Relaxed structures: MnHfF6

Films of MnHfF6 with (10-10) faces were cut to different thicknesses. Each has the bulk's composition, and bare surfaces. Indices refer to the conventional cell of the ordered crystal (R-3). On the cubic axes of the simpler crystal in which Mn and Hf aren't told apart, (10-10) is of the type {211}. The in-plane lattice was held at the bulk's, and all atoms relaxed.

MnHfF6 (R-3), spin-polarized, relaxed in PBEsol:
{"group": "R-3", "cell": {"a": 5.78, "c": 14.195}, "sites": [["F", "18f", 0.0079, 0.485, 0.248], ["Hf", "3b", 0, 0, 0.5], ["Mn", "3a", 0, 0, 0]]}

The (10-10) surface of MnHfF6 (R-3), 6.7 Å film, spin-polarized, relaxed in r2SCAN:
32
Lattice="5.579 0 0 0 14.2803 0 0 0 19.4735" pbc="T T F"
F 4.534 2.018 6.23
F 3.552 11.523 6.468
F 0.741 4.14 6.909
F 3.554 4.37 7.687
Hf 4.978 2.908 7.827
Mn 1.799 5.386 8.166
Hf 3.35 11.399 8.336
F 1.176 7.229 8.382
F 0.807 1.638 8.475
F 1.773 10.211 8.502
F 4.524 9.777 8.584
F 2.44 13.17 8.61
F 5.032 12.413 8.96
F 3.689 1.989 9.052
F 0.23 4.195 9.351
Mn 0.584 8.828 9.595
Mn 2.206 0.692 9.879
F 2.559 5.325 10.122
F 4.679 7.532 10.421
F 3.337 11.388 10.514
F 0.35 10.63 10.864
F 3.844 14.024 10.89
F 1.982 7.882 10.998
F 1.016 13.589 10.971
F 1.614 2.292 11.091
Hf 5.019 12.402 11.138
Mn 0.99 4.134 11.307
Hf 3.391 6.612 11.647
F 4.815 5.151 11.787
F 2.049 5.38 12.565
F 4.816 12.277 13.006
F 3.835 7.502 13.244

The (10-10) surface of MnHfF6 (R-3), 6.7 Å film, spin-polarized, relaxed in PBEsol:
32
Lattice="5.7771 0 0 0 14.1954 0 0 0 19.4735" pbc="T T F"
F 4.791 2.122 6.196
F 3.551 11.289 6.511
F 0.76 4.163 6.957
F 3.691 4.374 7.708
Hf 5.15 2.94 7.85
Mn 1.886 5.343 8.176
F 1.182 7.145 8.438
Hf 3.471 11.258 8.394
F 0.778 1.66 8.489
F 4.74 9.699 8.629
F 2.544 13.026 8.617
F 1.927 10.042 8.661
F 5.141 12.342 8.909
F 3.806 1.943 8.961
F 0.218 4.198 9.378
Mn 0.596 8.749 9.655
Mn 2.292 0.715 9.818
F 2.67 5.266 10.095
F 4.86 7.52 10.513
F 3.525 11.316 10.565
F 0.962 13.617 10.812
F 3.926 13.96 10.845
F 0.345 10.633 10.856
F 1.706 2.319 11.036
F 2.111 7.803 10.984
Hf 5.194 12.401 11.08
Mn 1.002 4.121 11.298
Hf 3.516 6.524 11.624
F 4.975 5.09 11.766
F 2.128 5.3 12.516
F 5.115 12.37 12.963
F 3.875 7.342 13.278

The (10-10) surface of MnHfF6 (R-3), 6.7 Å film, spin-polarized, relaxed in HSE06:
32
Lattice="5.829 0 0 0 14.2785 0 0 0 19.4735" pbc="T T F"
F 4.82 2.075 6.231
F 3.624 11.424 6.493
F 0.757 4.154 6.961
F 3.745 4.374 7.696
Hf 5.202 2.932 7.861
Mn 1.923 5.365 8.143
F 1.193 7.183 8.387
Hf 3.506 11.34 8.373
F 0.784 1.66 8.511
F 4.776 9.777 8.588
F 1.956 10.121 8.607
F 2.567 13.098 8.632
F 5.17 12.427 8.927
F 3.857 1.963 8.997
F 0.223 4.189 9.389
Mn 0.604 8.801 9.605
Mn 2.311 0.718 9.869
F 2.691 5.33 10.084
F 4.887 7.556 10.476
F 3.573 11.37 10.546
F 0.348 10.7 10.841
F 0.958 13.676 10.867
F 3.967 14.021 10.886
F 2.13 7.859 10.963
F 1.721 2.336 11.086
Hf 5.237 12.457 11.1
Mn 0.991 4.154 11.33
Hf 3.542 6.587 11.613
F 4.998 5.145 11.777
F 2.158 5.365 12.512
F 5.12 12.373 12.98
F 3.923 7.444 13.243

The (10-10) surface of MnHfF6 (R-3), 8.3 Å film, spin-polarized, relaxed in r2SCAN:
40
Lattice="5.579 0 0 0 14.2803 0 0 0 21.1407" pbc="T T F"
F 3.366 12.277 6.006
F 1.691 5.751 6.327
F 0.357 1.203 7.207
Mn 2.818 4.763 7.355
F 4.347 3.49 7.65
F 4.084 9.745 7.668
Hf 3.197 11.54 7.715
F 1.515 10.513 7.87
F 1.549 3.515 8.473
Hf 5.567 2.275 8.737
F 4.836 11.82 8.756
F 2.425 12.911 8.905
F 3.291 6.065 8.966
Mn 0.049 9.711 9.168
F 4.016 1.142 9.344
F 1.438 8.185 9.509
F 1.183 1.183 9.93
F 4.188 8.517 10.129
F 5.023 3.561 10.283
Mn 2.79 0 10.57
Hf 2.79 7.14 10.57
F 0.556 10.719 10.858
F 1.391 5.764 11.011
F 4.396 13.098 11.211
F 4.141 6.095 11.631
F 1.563 13.138 11.797
Mn 5.53 4.57 11.973
F 3.154 1.369 12.236
F 2.288 8.215 12.175
F 0.743 2.46 12.384
Hf 0.012 12.006 12.404
F 4.03 10.766 12.667
F 4.064 3.767 13.271
Hf 2.382 2.74 13.426
F 1.495 4.535 13.473
F 1.232 10.791 13.49
Mn 2.761 9.517 13.785
F 5.222 13.077 13.934
F 3.888 8.529 14.814
F 2.213 2.003 15.135

The (10-10) surface of MnHfF6 (R-3), 8.3 Å film, spin-polarized, relaxed in PBEsol:
40
Lattice="5.7771 0 0 0 14.1954 0 0 0 21.1407" pbc="T T F"
F 3.476 12.097 5.969
F 2.264 5.798 6.066
F 0.07 0.971 7.309
Mn 2.944 4.666 7.287
F 4.334 9.665 7.619
Hf 3.406 11.44 7.717
F 4.398 3.364 7.758
F 1.468 3.407 8.052
F 1.729 10.454 8.061
Hf 5.772 2.227 8.737
F 5.078 11.727 8.705
F 2.722 12.93 8.817
F 3.177 5.883 9.015
Mn 0.069 9.611 9.142
F 1.501 8.151 9.555
F 4.301 1.213 9.672
F 1.38 1.269 9.836
F 4.346 8.33 9.939
F 5.513 3.663 10.222
Mn 2.889 0 10.57
Hf 2.889 7.098 10.57
F 0.264 10.533 10.919
F 1.431 5.865 11.201
F 4.398 12.926 11.305
F 1.476 12.982 11.469
F 4.276 6.045 11.586
Mn 5.708 4.585 11.998
F 2.6 8.313 12.125
F 3.055 1.266 12.324
F 0.699 2.468 12.436
Hf 0.005 11.968 12.404
F 4.048 3.741 13.079
F 4.309 10.789 13.089
Hf 2.371 2.755 13.424
F 1.379 10.832 13.383
F 1.443 4.531 13.521
F 5.707 13.224 13.832
Mn 2.833 9.529 13.853
F 3.514 8.398 15.075
F 2.301 2.098 15.172
